Relaxed structures: R-3m RbHoSe2(0001) on I-42d CuInSe2(110)

10 cells of RbHoSe2(0001) on 3 of CuInSe2(110), with [1-100] along [1-11]; the film is strained by −1.8% and −3.9% in the plane and +1.8% along its normal. The learned potential PET-MAD placed the film on the substrate, for up to three pairs of terminations. DFT then relaxed up to 6 Å on each side of the interface, with the rest of the substrate held and the rest of the film rigid, and the same atoms of each slab alone.

The interface (33 Cu, 30 Ho, 33 In, 30 Rb and 126 Se atoms), relaxed in r2SCAN+rVV10:
252
Lattice="7.1032 0 0 -0.067 20.0671 0 0 0 60.48" pbc="T T F"
Se 2.552 0.927 6.805
Se 0.162 7.616 6.805
Se 4.876 14.305 6.805
Se 4.715 4.078 6.971
Se 2.325 10.767 6.971
Se 7.038 17.456 6.971
Cu 2.667 3.074 7.693
In 5.195 6.515 7.676
Cu 0.277 9.763 7.693
In 2.805 13.204 7.676
Cu 4.99 16.452 7.693
In 0.415 19.893 7.676
Cu 3.309 0.126 8.914
Cu 0.919 6.815 8.914
Cu 5.632 13.504 8.914
Se 1.193 4.343 9.017
Se 5.906 11.032 9.017
Se 3.516 17.721 9.017
In 5.916 3.265 9.118
In 3.526 9.954 9.118
In 1.136 16.643 9.118
Se 5.732 0.689 9.249
Se 3.342 7.378 9.249
Se 0.952 14.067 9.249
Se 2.285 0.762 11.017
Se 6.998 7.451 11.017
Se 4.608 14.14 11.017
In 2.359 3.377 11.141
Cu 4.705 6.684 11.124
In -0.031 10.066 11.141
Cu 2.314 13.372 11.124
In 4.682 16.756 11.141
Cu 7.028 20.061 11.124
Se 4.801 4.273 11.275
Se 2.411 10.962 11.275
Se 0.021 17.651 11.275
Se 5.988 0.937 13.065
Se 3.598 7.626 13.065
Se 1.207 14.315 13.065
In 3.552 0 13.189
Cu 5.908 3.345 13.189
In 1.161 6.689 13.189
Cu 3.518 10.034 13.189
In 5.875 13.378 13.189
Cu 1.128 16.723 13.189
Se 1.099 4.08 13.312
Se 5.812 10.769 13.312
Se 3.422 17.458 13.312
Se 4.65 4.08 15.111
Se 2.26 10.769 15.111
Se 6.973 17.458 15.111
In 0 0 15.235
Cu 2.357 3.345 15.235
In 4.713 6.689 15.235
Cu -0.034 10.034 15.235
In 2.323 13.378 15.235
Cu 4.68 16.723 15.235
Se 2.436 0.937 15.358
Se 0.046 7.626 15.358
Se 4.759 14.315 15.358
Se 1.241 4.282 17.157
Se 5.954 10.971 17.157
Se 3.564 17.66 17.157
Cu 3.552 0 17.28
In 5.908 3.345 17.28
Cu 1.161 6.689 17.28
In 3.518 10.034 17.28
Cu 5.875 13.378 17.28
In 1.128 16.723 17.28
Se 5.845 0.735 17.404
Se 3.455 7.424 17.404
Se 1.065 14.113 17.404
Se 2.294 0.735 19.202
Se 7.007 7.424 19.202
Se 4.617 14.113 19.202
Cu 0 0 19.326
In 2.357 3.345 19.326
Cu 4.713 6.689 19.326
In -0.034 10.034 19.326
Cu 2.323 13.378 19.326
In 4.68 16.723 19.326
Se 4.793 4.282 19.449
Se 2.403 10.971 19.449
Se 0.012 17.66 19.449
Se 5.988 0.937 21.248
Se 3.598 7.626 21.248
Se 1.207 14.315 21.248
In 3.552 0 21.372
Cu 5.908 3.345 21.372
In 1.161 6.689 21.372
Cu 3.518 10.034 21.372
In 5.875 13.378 21.372
Cu 1.128 16.723 21.372
Se 1.099 4.08 21.495
Se 5.812 10.769 21.495
Se 3.422 17.458 21.495
Se 4.622 4.096 23.245
Se 2.273 10.747 23.302
Se 6.966 17.448 23.253
In 4.694 6.701 23.421
In 2.301 13.34 23.405
In 6.997 20.048 23.417
Se 2.385 0.978 23.532
Cu 2.323 3.403 23.485
Cu 7.049 10.094 23.525
Se 4.727 14.337 23.542
Cu 4.667 16.755 23.477
Se 0.028 7.647 23.555
Se 1.193 4.463 25.337
Se 3.517 17.889 25.274
In 5.942 3.414 25.386
Se 5.95 11.182 25.393
In 1.242 16.716 25.359
Se 5.751 0.807 25.532
In 3.61 10.125 25.492
Se 3.413 7.487 25.565
Se 1.042 14.12 25.574
Cu 3.249 0.263 25.679
Cu 0.935 6.917 25.715
Cu 5.685 13.649 25.677
In 0.476 9.43 26.539
In 5.057 16.221 26.518
In 2.672 2.824 26.684
Cu 0.375 19.948 26.73
Cu 5.119 6.487 26.84
Cu 2.653 13.088 26.964
Se -0.035 17.672 27.387
Se 4.686 4.234 27.499
Se 2.429 10.866 27.693
Se 4.598 14.058 27.786
Se 2.322 0.617 27.864
Se 7.017 7.272 27.898
Rb 3.894 7.91 29.857
Rb 6.873 4.186 30.044
Rb 6.575 11.729 29.953
Rb 6.368 19.98 30
Rb 6.699 15.756 30.114
Se 1.838 11.869 32.244
Se 1.817 19.918 32.218
Se 5.437 1.926 32.261
Se 1.932 3.883 32.31
Se 5.383 5.921 32.297
Se 1.812 7.856 32.302
Se 5.353 9.823 32.269
Se 5.381 13.838 32.292
Se 1.882 15.876 32.304
Se 5.376 17.881 32.263
Ho 0.701 1.849 33.827
Ho 0.626 9.871 33.83
Ho 4.163 11.857 33.836
Ho 0.652 17.905 33.828
Ho 4.162 19.922 33.795
Ho 4.231 3.876 33.871
Ho 0.656 5.866 33.873
Ho 4.165 7.869 33.914
Ho 0.652 13.871 33.856
Ho 4.192 15.88 33.855
Se 2.999 17.915 35.45
Se 6.52 19.91 35.438
Se 3.044 1.836 35.457
Se 6.584 3.845 35.478
Se 3.002 5.855 35.508
Se 6.545 7.873 35.486
Se 2.966 9.882 35.483
Se 6.528 11.866 35.463
Se 2.998 13.87 35.472
Se 6.551 15.893 35.465
Rb 5.369 1.84 37.892
Rb 1.811 3.847 37.892
Rb 5.356 5.853 37.892
Rb 1.798 7.86 37.892
Rb 5.343 9.867 37.892
Rb 1.784 11.873 37.892
Rb 5.329 13.88 37.892
Rb 1.771 15.887 37.892
Rb 5.316 17.894 37.892
Rb 1.758 19.9 37.892
Se 0.64 1.841 40.307
Se 4.185 3.848 40.307
Se 0.627 5.854 40.307
Se 4.172 7.861 40.307
Se 0.614 9.868 40.307
Se 4.159 11.875 40.307
Se 0.6 13.881 40.307
Se 4.145 15.888 40.307
Se 0.587 17.895 40.307
Se 4.132 19.901 40.307
Ho 3.001 1.84 41.914
Ho 6.545 3.847 41.914
Ho 2.987 5.853 41.914
Ho 6.532 7.86 41.914
Ho 2.974 9.867 41.914
Ho 6.519 11.873 41.914
Ho 2.96 13.88 41.914
Ho 6.505 15.887 41.914
Ho 2.947 17.893 41.914
Ho 6.492 19.9 41.914
Se 5.363 1.839 43.521
Se 1.805 3.846 43.521
Se 5.35 5.853 43.521
Se 1.792 7.859 43.521
Se 5.337 9.866 43.521
Se 1.778 11.873 43.521
Se 5.323 13.88 43.521
Se 1.765 15.886 43.521
Se 5.31 17.893 43.521
Se 1.751 19.9 43.521
Rb 0.634 1.84 45.935
Rb 4.179 3.847 45.935
Rb 0.621 5.853 45.935
Rb 4.165 7.86 45.935
Rb 0.607 9.867 45.935
Rb 4.152 11.873 45.935
Rb 0.594 13.88 45.935
Rb 4.139 15.887 45.935
Rb 0.58 17.894 45.935
Rb 4.125 19.9 45.935
Se 3.008 1.841 48.349
Se 6.553 3.848 48.349
Se 2.995 5.854 48.349
Se 6.54 7.861 48.349
Se 2.981 9.868 48.349
Se 6.526 11.875 48.349
Se 2.968 13.881 48.349
Se 6.513 15.888 48.349
Se 2.955 17.895 48.349
Se 6.5 19.901 48.349
Ho 5.347 1.841 49.978
Ho 1.82 3.849 49.975
Ho 5.334 5.855 49.978
Ho 1.807 7.863 49.975
Ho 5.321 9.868 49.978
Ho 1.793 11.876 49.975
Ho 5.307 13.882 49.978
Ho 1.78 15.89 49.975
Ho 5.294 17.895 49.978
Ho 1.767 19.903 49.975
Se 0.633 1.839 51.587
Se 4.138 3.845 51.595
Se 0.62 5.853 51.587
Se 4.125 7.858 51.595
Se 0.606 9.866 51.587
Se 4.111 11.871 51.595
Se 0.593 13.88 51.587
Se 4.098 15.885 51.595
Se 0.58 17.893 51.587
Se 4.084 19.898 51.595
Rb 6.499 3.846 53.738
Rb 6.485 7.859 53.738
Rb 6.472 11.873 53.738
Rb 6.458 15.886 53.738
Rb 6.445 19.899 53.738

The strained slab of R-3m RbHoSe2(0001) alone (30 Ho, 30 Rb and 60 Se atoms), relaxed in r2SCAN+rVV10:
120
Lattice="7.1032 0 0 -0.067 20.0671 0 0 0 38.4" pbc="T T F"
Rb 4.025 7.847 7.421
Rb 6.673 4.015 7.497
Rb 6.634 11.738 7.494
Rb 6.588 15.874 7.479
Rb 6.572 19.936 7.479
Se 5.41 1.883 9.559
Se 1.899 3.873 9.578
Se 5.374 5.912 9.615
Se 1.807 7.866 9.611
Se 5.357 9.822 9.607
Se 1.868 11.865 9.573
Se 5.367 13.855 9.559
Se 1.853 15.889 9.558
Se 5.353 17.901 9.565
Se 1.84 19.914 9.557
Ho 0.697 1.848 11.158
Ho 4.203 3.86 11.18
Ho 0.658 5.859 11.182
Ho 0.642 9.873 11.175
Ho 4.173 11.87 11.176
Ho 0.655 13.883 11.157
Ho 4.166 15.884 11.16
Ho 0.647 17.899 11.156
Ho 4.154 19.914 11.159
Ho 4.162 7.867 11.277
Se 6.518 19.905 12.749
Se 3.033 1.841 12.769
Se 6.565 3.843 12.767
Se 2.994 5.839 12.807
Se 6.551 7.865 12.795
Se 2.978 9.889 12.804
Se 6.535 11.883 12.764
Se 2.992 13.885 12.768
Se 6.531 15.889 12.75
Se 2.988 17.898 12.76
Rb 5.365 1.84 15.197
Rb 1.807 3.847 15.197
Rb 5.352 5.854 15.197
Rb 1.794 7.861 15.197
Rb 5.339 9.867 15.197
Rb 1.78 11.874 15.197
Rb 5.325 13.881 15.197
Rb 1.767 15.887 15.197
Rb 5.312 17.894 15.197
Rb 1.753 19.901 15.197
Se 0.636 1.842 17.611
Se 4.181 3.848 17.611
Se 0.623 5.855 17.611
Se 4.168 7.862 17.611
Se 0.61 9.868 17.611
Se 4.155 11.875 17.611
Se 0.596 13.882 17.611
Se 4.141 15.889 17.611
Se 0.583 17.895 17.611
Se 4.128 19.902 17.611
Ho 2.997 1.84 19.219
Ho 6.541 3.847 19.219
Ho 2.983 5.854 19.219
Ho 6.528 7.861 19.219
Ho 2.97 9.867 19.219
Ho 6.515 11.874 19.219
Ho 2.956 13.881 19.219
Ho 6.501 15.887 19.219
Ho 2.943 17.894 19.219
Ho 6.488 19.901 19.219
Se 5.359 1.84 20.826
Se 1.801 3.846 20.826
Se 5.346 5.853 20.826
Se 1.788 7.86 20.826
Se 5.333 9.867 20.826
Se 1.774 11.873 20.826
Se 5.319 13.88 20.826
Se 1.761 15.887 20.826
Se 5.306 17.893 20.826
Se 1.748 19.9 20.826
Rb 0.63 1.84 23.24
Rb 4.175 3.847 23.24
Rb 0.616 5.854 23.24
Rb 4.161 7.861 23.24
Rb 0.603 9.867 23.24
Rb 4.148 11.874 23.24
Rb 0.59 13.881 23.24
Rb 4.135 15.887 23.24
Rb 0.576 17.894 23.24
Rb 4.121 19.901 23.24
Se 3.004 1.842 25.654
Se 6.549 3.848 25.654
Se 2.991 5.855 25.654
Se 6.536 7.862 25.654
Se 2.977 9.868 25.654
Se 6.522 11.875 25.654
Se 2.964 13.882 25.654
Se 6.509 15.889 25.654
Se 2.951 17.895 25.654
Se 6.495 19.902 25.654
Ho 5.343 1.842 27.282
Ho 1.816 3.85 27.28
Ho 5.33 5.855 27.282
Ho 1.803 7.863 27.28
Ho 5.317 9.869 27.282
Ho 1.789 11.877 27.28
Ho 5.303 13.882 27.282
Ho 1.776 15.89 27.28
Ho 5.29 17.896 27.282
Ho 1.762 19.904 27.28
Se 0.629 1.84 28.892
Se 4.134 3.845 28.9
Se 0.616 5.853 28.892
Se 4.121 7.859 28.9
Se 0.603 9.867 28.892
Se 4.107 11.872 28.9
Se 0.589 13.88 28.892
Se 4.094 15.885 28.9
Se 0.576 17.894 28.892
Se 4.08 19.899 28.9
Rb 6.495 3.846 31.043
Rb 6.481 7.86 31.043
Rb 6.468 11.873 31.043
Rb 6.454 15.886 31.043
Rb 6.441 19.9 31.043
